Relaxed structures: Pmmn Cu3Al(100) on R-3m Bi4Te3(10-14)

3 cells of Cu3Al(100) on 1 of Bi4Te3(10-14), with [001] along [1-210]; the film is strained by −1.0% and −1.1% in the plane and +0.7% along its normal. The learned potential PET-MAD placed the film on the substrate, for up to three pairs of terminations. DFT then relaxed up to 6 Å on each side of the interface, with the rest of the substrate held and the rest of the film rigid, and the same atoms of each slab alone.

The interface (18 Al, 28 Bi, 54 Cu and 21 Te atoms), relaxed in r2SCAN+rVV10:
121
Lattice="4.4539 0 0 0 15.1251 0 0 0 50.4" pbc="T T F"
Bi 2.225 0.629 6.833
Te 4.45 2.676 6.846
Bi 2.224 4.865 7.915
Te 0.003 7.001 8.164
Bi 2.225 9.457 8.875
Te 0 11.481 9.335
Bi 2.23 14.61 9.611
Bi 0.003 1.409 10.425
Te 2.227 4.144 10.766
Bi 4.452 6.239 11.319
Te 2.228 8.551 11.809
Bi 0 10.892 12.38
Te 2.227 12.925 13.012
Bi 0 0.67 13.342
Bi 2.227 2.652 13.992
Te 0 5.521 14.322
Bi 2.227 7.554 14.954
Te 0 9.879 15.48
Bi 2.227 12.204 16.007
Te 0 14.237 16.639
Bi 2.227 1.981 16.969
Bi 0 3.963 17.619
Te 2.227 6.833 17.949
Bi 0 8.866 18.581
Te 2.227 11.19 19.108
Bi 0 13.515 19.634
Te 2.227 0.423 20.267
Bi 0 3.293 20.596
Bi 2.227 5.275 21.247
Te 0 8.144 21.576
Bi 2.227 10.177 22.209
Te 0 12.502 22.735
Bi 2.227 14.827 23.262
Te 0 1.735 23.894
Bi 2.227 4.604 24.224
Bi 0 6.586 24.874
Te 2.227 9.456 25.204
Bi 0 11.489 25.836
Te 2.226 13.773 26.351
Bi 0.019 1.011 26.803
Te 2.238 2.998 27.343
Bi 0.135 5.866 27.781
Bi 2.388 7.931 28.204
Te 4.349 10.67 28.858
Bi 2.174 12.281 30.384
Te 4.28 14.697 30.579
Bi 2.171 2.01 30.656
Te 4.281 4.226 30.778
Bi 0.766 7.961 30.895
Cu 3.336 7.991 33.006
Al 3.413 10.498 32.966
Cu 1.204 11.764 32.977
Cu 3.408 13.012 32.955
Cu 1.153 14.263 33.015
Al 3.369 0.415 33.131
Cu 3.391 2.933 33.087
Cu 1.147 4.175 33.118
Al 3.341 5.495 33.073
Cu 1.176 9.289 33.107
Cu 1.184 1.66 33.173
Cu 1.162 6.692 33.157
Cu 4.153 9.252 35.145
Cu 1.932 10.523 35.145
Cu 4.176 11.765 35.079
Al 1.946 13.024 35.107
Cu 4.169 14.275 35.148
Cu 1.912 0.403 35.211
Cu 4.156 1.685 35.161
Al 1.929 2.954 35.214
Cu 4.138 4.218 35.19
Cu 1.889 5.465 35.194
Cu 4.138 6.733 35.16
Al 1.926 7.999 35.206
Al 3.389 10.519 37.238
Cu 1.151 11.777 37.244
Cu 3.404 13.027 37.245
Al 3.399 0.423 37.26
Cu 1.149 1.69 37.275
Cu 3.407 2.945 37.282
Cu 1.156 4.209 37.279
Al 3.379 5.476 37.269
Cu 1.145 6.746 37.277
Cu 3.406 7.998 37.273
Cu 1.16 9.257 37.262
Cu 1.164 14.274 37.255
Cu 1.914 0.427 39.368
Cu 4.147 1.685 39.364
Al 1.909 2.949 39.363
Cu 4.146 4.21 39.366
Cu 1.914 5.468 39.368
Cu 4.147 6.727 39.364
Al 1.909 7.99 39.363
Cu 4.146 9.252 39.366
Cu 1.914 10.51 39.368
Cu 4.147 11.768 39.364
Al 1.909 13.032 39.363
Cu 4.146 14.293 39.366
Cu 1.15 1.696 41.447
Cu 3.371 2.947 41.444
Cu 1.152 4.2 41.447
Cu 1.15 6.738 41.447
Cu 3.371 7.988 41.444
Cu 1.152 9.242 41.447
Cu 1.15 11.78 41.447
Cu 3.371 13.03 41.444
Cu 1.152 14.284 41.447
Al 3.383 0.428 41.454
Al 3.383 5.469 41.454
Al 3.383 10.511 41.454
Cu 1.921 0.426 43.535
Cu 4.149 1.685 43.535
Cu 4.149 4.211 43.536
Cu 1.921 5.468 43.535
Cu 4.149 6.727 43.535
Cu 4.149 9.253 43.536
Cu 1.921 10.51 43.535
Cu 4.149 11.768 43.535
Cu 4.149 14.294 43.536
Al 1.925 2.948 43.631
Al 1.925 7.99 43.631
Al 1.925 13.032 43.631

The slab of R-3m Bi4Te3(10-14) alone (28 Bi and 21 Te atoms), relaxed in r2SCAN+rVV10:
49
Lattice="4.4539 0 0 0 15.1251 0 0 0 38.4" pbc="T T F"
Bi 2.225 0.629 6.924
Te 4.45 2.676 6.938
Bi 2.224 4.865 8.007
Te 0.003 7.001 8.255
Bi 2.225 9.457 8.966
Te 0 11.481 9.426
Bi 2.23 14.61 9.702
Bi 0.003 1.409 10.516
Te 2.227 4.144 10.857
Bi 4.452 6.239 11.411
Te 2.228 8.551 11.901
Bi 0 10.892 12.471
Te 2.227 12.925 13.103
Bi 0 0.67 13.433
Bi 2.227 2.652 14.083
Te 0 5.521 14.413
Bi 2.227 7.554 15.045
Te 0 9.879 15.572
Bi 2.227 12.204 16.098
Te 0 14.237 16.73
Bi 2.227 1.981 17.06
Bi 0 3.963 17.711
Te 2.227 6.833 18.04
Bi 0 8.866 18.672
Te 2.227 11.19 19.199
Bi 0 13.515 19.726
Te 2.227 0.423 20.358
Bi 0 3.293 20.688
Bi 2.227 5.275 21.338
Te 0 8.144 21.668
Bi 2.227 10.177 22.3
Te 0 12.502 22.826
Bi 2.227 14.827 23.353
Te 0 1.735 23.985
Bi 2.227 4.604 24.315
Bi 0 6.586 24.965
Te 2.227 9.456 25.295
Bi 0 11.489 25.927
Te 2.229 13.842 26.503
Bi 4.451 1.036 27.046
Te 2.222 3.123 27.586
Bi 4.45 5.867 27.913
Bi 2.221 7.795 28.715
Te 4.452 10.974 28.977
Bi 2.214 13.043 29.381
Te 0.002 0.221 30.151
Bi 2.206 2.505 30.441
Te 4.441 4.547 31.356
Bi 2.197 6.69 31.511

The strained slab of Pmmn Cu3Al(100) alone (18 Al and 54 Cu atoms), relaxed in r2SCAN+rVV10:
72
Lattice="4.4539 0 0 0 15.1251 0 0 0 24" pbc="T T F"
Al 3.342 0.414 6.67
Al 3.342 5.456 6.67
Al 3.342 10.498 6.67
Cu 1.127 1.677 6.766
Cu 3.356 2.935 6.769
Cu 1.126 4.193 6.766
Cu 1.127 6.719 6.766
Cu 3.356 7.977 6.769
Cu 1.127 9.235 6.766
Cu 1.127 11.761 6.766
Cu 3.356 13.019 6.769
Cu 1.127 14.277 6.766
Cu 4.13 1.665 8.848
Al 1.896 2.937 8.848
Cu 4.13 4.209 8.848
Cu 4.13 6.707 8.848
Al 1.896 7.978 8.848
Cu 4.13 9.25 8.848
Cu 4.13 11.748 8.848
Al 1.897 13.02 8.848
Cu 4.13 14.292 8.848
Cu 1.905 0.416 8.87
Cu 1.904 5.457 8.87
Cu 1.905 10.499 8.87
Cu 1.14 1.682 10.947
Cu 3.386 2.937 10.945
Cu 1.14 4.192 10.947
Cu 1.14 6.723 10.947
Cu 3.386 7.978 10.945
Cu 1.14 9.234 10.947
Cu 1.14 11.765 10.947
Cu 3.386 13.02 10.945
Cu 1.14 14.275 10.947
Al 3.373 0.416 10.959
Al 3.373 5.457 10.959
Al 3.373 10.499 10.959
Cu 1.898 0.416 13.046
Cu 4.131 1.674 13.043
Al 1.893 2.938 13.042
Cu 4.13 4.199 13.045
Cu 1.898 5.457 13.046
Cu 4.131 6.716 13.043
Al 1.893 7.979 13.042
Cu 4.13 9.241 13.045
Cu 1.898 10.499 13.046
Cu 4.131 11.758 13.043
Al 1.893 13.021 13.042
Cu 4.13 14.283 13.045
Al 3.367 0.417 15.132
Cu 1.134 1.685 15.126
Cu 3.355 2.936 15.122
Cu 1.136 4.19 15.126
Al 3.367 5.458 15.132
Cu 1.134 6.727 15.126
Cu 3.355 7.978 15.122
Cu 1.136 9.231 15.126
Al 3.367 10.5 15.132
Cu 1.134 11.769 15.126
Cu 3.355 13.019 15.122
Cu 1.136 14.273 15.126
Cu 1.905 0.415 17.214
Cu 4.133 1.674 17.214
Cu 4.133 4.2 17.214
Cu 1.905 5.457 17.214
Cu 4.133 6.716 17.214
Cu 4.133 9.242 17.214
Cu 1.905 10.499 17.214
Cu 4.133 11.758 17.214
Cu 4.133 14.284 17.214
Al 1.909 2.938 17.31
Al 1.909 7.979 17.31
Al 1.909 13.021 17.31
